Relaxed crystal structures

Zr2Cu7 (C2/m), relaxed in r2SCAN:
{"group": "C2/m", "cell": {"a": 4.79, "b": 8.312, "c": 6.466, "beta": 105.97}, "sites": [["Zr", "4i", 0.3956, 0, 0.7318], ["Cu", "2a", 0, 0, 0], ["Cu", "4e", 0.25, 0.25, 0], ["Cu", "8j", 0.1291, 0.1639, 0.3474]]}

ScZrCu2 (P4/mmm), relaxed in r2SCAN:
{"group": "P4/mmm", "cell": {"a": 3.228, "c": 6.576}, "sites": [["Zr", "1a", 0, 0, 0], ["Sc", "1b", 0, 0, 0.5], ["Cu", "2h", 0.5, 0.5, 0.255]]}

ScZr2OsCu2 (P4/mmm), relaxed in r2SCAN:
{"group": "P4/mmm", "cell": {"a": 3.261, "c": 9.758}, "sites": [["Os", "1a", 0, 0, 0], ["Zr", "2h", 0.5, 0.5, 0.1678], ["Cu", "2g", 0, 0, 0.3315], ["Sc", "1d", 0.5, 0.5, 0.5]]}

ScZr2OsCu2 (P-3m1), relaxed in r2SCAN:
{"group": "P-3m1", "cell": {"a": 4.555, "c": 5.744}, "sites": [["Os", "1a", 0, 0, 0], ["Zr", "2d", "1/3", "2/3", 0.1771], ["Cu", "2d", "1/3", "2/3", 0.6923], ["Sc", "1b", 0, 0, 0.5]]}

Zr2OsCu2Al (P-3m1), relaxed in r2SCAN:
{"group": "P-3m1", "cell": {"a": 4.433, "c": 5.632}, "sites": [["Os", "1a", 0, 0, 0], ["Zr", "2d", "1/3", "2/3", 0.1897], ["Cu", "2d", "1/3", "2/3", 0.6716], ["Al", "1b", 0, 0, 0.5]]}

MgZr2OsCu2 (P-3m1), relaxed in r2SCAN:
{"group": "P-3m1", "cell": {"a": 4.478, "c": 5.75}, "sites": [["Os", "1a", 0, 0, 0], ["Zr", "2d", "1/3", "2/3", 0.1844], ["Cu", "2d", "1/3", "2/3", 0.6937], ["Mg", "1b", 0, 0, 0.5]]}

LiZr2OsCu2 (P-3m1), relaxed in r2SCAN:
{"group": "P-3m1", "cell": {"a": 4.439, "c": 5.642}, "sites": [["Os", "1a", 0, 0, 0], ["Zr", "2d", "1/3", "2/3", 0.1868], ["Cu", "2d", "1/3", "2/3", 0.6906], ["Li", "1b", 0, 0, 0.5]]}

ScZr2ReCu2 (P-3m1), relaxed in r2SCAN:
{"group": "P-3m1", "cell": {"a": 4.556, "c": 5.812}, "sites": [["Re", "1a", 0, 0, 0], ["Zr", "2d", "1/3", "2/3", 0.1776], ["Cu", "2d", "1/3", "2/3", 0.7035], ["Sc", "1b", 0, 0, 0.5]]}

Zr2OsCu (Fm-3m), relaxed in r2SCAN:
{"group": "Fm-3m", "cell": {"a": 6.54}, "sites": [["Os", "4a", 0, 0, 0], ["Cu", "4b", 0.5, 0.5, 0.5], ["Zr", "8c", 0.25, 0.25, 0.25]]}

CaZr2OsCu2 (P-3m1), relaxed in r2SCAN:
{"group": "P-3m1", "cell": {"a": 4.515, "c": 6.46}, "sites": [["Os", "1a", 0, 0, 0], ["Zr", "2d", "1/3", "2/3", 0.1624], ["Cu", "2d", "1/3", "2/3", 0.7505], ["Ca", "1b", 0, 0, 0.5]]}
